Relaxed crystal structures

Li3Ni3CoO8 (R-3m), relaxed in r2SCAN:
{"group": "R-3m", "cell": {"a": 5.621, "c": 14.302}, "sites": [["Li", "9d", 0.5, 0, 0.5], ["Ni", "9e", 0.5, 0, 0], ["Co", "3a", 0, 0, 0], ["O", "6c", 0, 0, 0.2527], ["O", "18h", 0.1662, 0.8338, 0.0679]]}

Li2MgNi3O6 (C2/m), relaxed in r2SCAN:
{"group": "C2/m", "cell": {"a": 5.002, "b": 8.802, "c": 4.964, "beta": 108.91}, "sites": [["Ni", "2a", 0, 0, 0], ["Ni", "4g", 0, 0.3306, 0], ["Mg", "2d", 0, 0.5, 0.5], ["Li", "4h", 0, 0.1566, 0.5], ["O", "4i", 0.7566, 0, 0.2271], ["O", "8j", 0.2313, 0.1527, 0.2326]]}

Li3Ni2CoO6 (C2), relaxed in r2SCAN:
{"group": "C2", "cell": {"a": 4.927, "b": 8.534, "c": 4.957, "beta": 109.44}, "sites": [["Ni", "2a", 0, 0, 0], ["Ni", "2a", 0, 0.3332, 0], ["Co", "2a", 0, 0.6666, 0], ["Li", "2b", 0, 0.1683, 0.5], ["Li", "2b", 0, 0.4959, 0.5], ["Li", "2b", 0, 0.8333, 0.5], ["O", "4c", 0.7224, 0.9981, 0.224], ["O", "4c", 0.2474, 0.1771, 0.2215], ["O", "4c", 0.2524, 0.8246, 0.2206]]}

Li2NiCoO4 (P2/m), relaxed in r2SCAN:
{"group": "P2/m", "cell": {"a": 4.988, "b": 2.797, "c": 4.99, "beta": 110.84}, "sites": [["Li", "1f", 0, 0.5, 0.5], ["Li", "1g", 0.5, 0, 0.5], ["Ni", "1a", 0, 0, 0], ["Co", "1e", 0.5, 0.5, 0], ["O", "2m", 0.2717, 0, 0.7661], ["O", "2n", 0.246, 0.5, 0.2071]]}

LiNi5CoO8 (P-1), relaxed in r2SCAN:
{"group": "P-1", "cell": {"a": 5.836, "b": 5.842, "c": 5.786, "alpha": 59.74, "beta": 59.87, "gamma": 59.38}, "sites": [["Ni", "1a", 0, 0, 0], ["Co", "1d", 0.5, 0, 0], ["Ni", "1g", 0, 0.5, 0.5], ["Li", "1c", 0, 0.5, 0], ["Ni", "1f", 0.5, 0, 0.5], ["Ni", "1b", 0, 0, 0.5], ["Ni", "1e", 0.5, 0.5, 0], ["O", "2i", 0.259, 0.2393, 0.2449], ["O", "2i", 0.7614, 0.2177, 0.2391], ["O", "2i", 0.2271, 0.771, 0.2293], ["O", "2i", 0.2272, 0.2254, 0.7707]]}

Li2Ni3Co2O8 (P-1), relaxed in r2SCAN:
{"group": "P-1", "cell": {"a": 5.776, "b": 5.667, "c": 5.801, "alpha": 60.16, "beta": 60.24, "gamma": 59.73}, "sites": [["Ni", "1a", 0, 0, 0], ["Co", "1d", 0.5, 0, 0], ["Co", "1c", 0, 0.5, 0], ["Ni", "1e", 0.5, 0.5, 0], ["Ni", "1g", 0, 0.5, 0.5], ["Li", "1f", 0.5, 0, 0.5], ["Li", "1b", 0, 0, 0.5], ["O", "2i", 0.2414, 0.2585, 0.2323], ["O", "2i", 0.7748, 0.2538, 0.2087], ["O", "2i", 0.2334, 0.7675, 0.2227], ["O", "2i", 0.2165, 0.2431, 0.7816]]}

Li2NiCoO4 (Imma), relaxed in r2SCAN:
{"group": "Imma", "cell": {"a": 5.596, "b": 5.639, "c": 8.221}, "sites": [["Li", "4a", 0, 0, 0], ["Li", "4c", 0.25, 0.25, 0.25], ["Ni", "4d", 0.25, 0.25, 0.75], ["Co", "4b", 0, 0, 0.5], ["O", "8h", 0, 0.0222, 0.7305], ["O", "8i", 0.2321, 0.25, 0.4974]]}

Li4Ni3O6 (C2/m), relaxed in r2SCAN:
{"group": "C2/m", "cell": {"a": 5.235, "b": 8.772, "c": 4.955, "beta": 87.7}, "sites": [["Ni", "2a", 0, 0, 0], ["Ni", "4g", 0, 0.3365, 0], ["Li", "8j", 0.2021, 0.1469, 0.6006], ["O", "4i", 0.6476, 0, 0.193], ["O", "8j", 0.1361, 0.1816, 0.2246]]}

Ni6CoO8 (Immm), relaxed in r2SCAN:
{"group": "Immm", "cell": {"a": 5.877, "b": 5.834, "c": 8.26}, "sites": [["Ni", "2a", 0, 0, 0], ["Co", "2b", 0, 0.5, 0.5], ["Ni", "2d", 0.5, 0, 0.5], ["Ni", "8k", 0.25, 0.25, 0.25], ["O", "4i", 0, 0, 0.2282], ["O", "8n", 0.2252, 0.2272, 0], ["O", "4j", 0.5, 0, 0.2501]]}
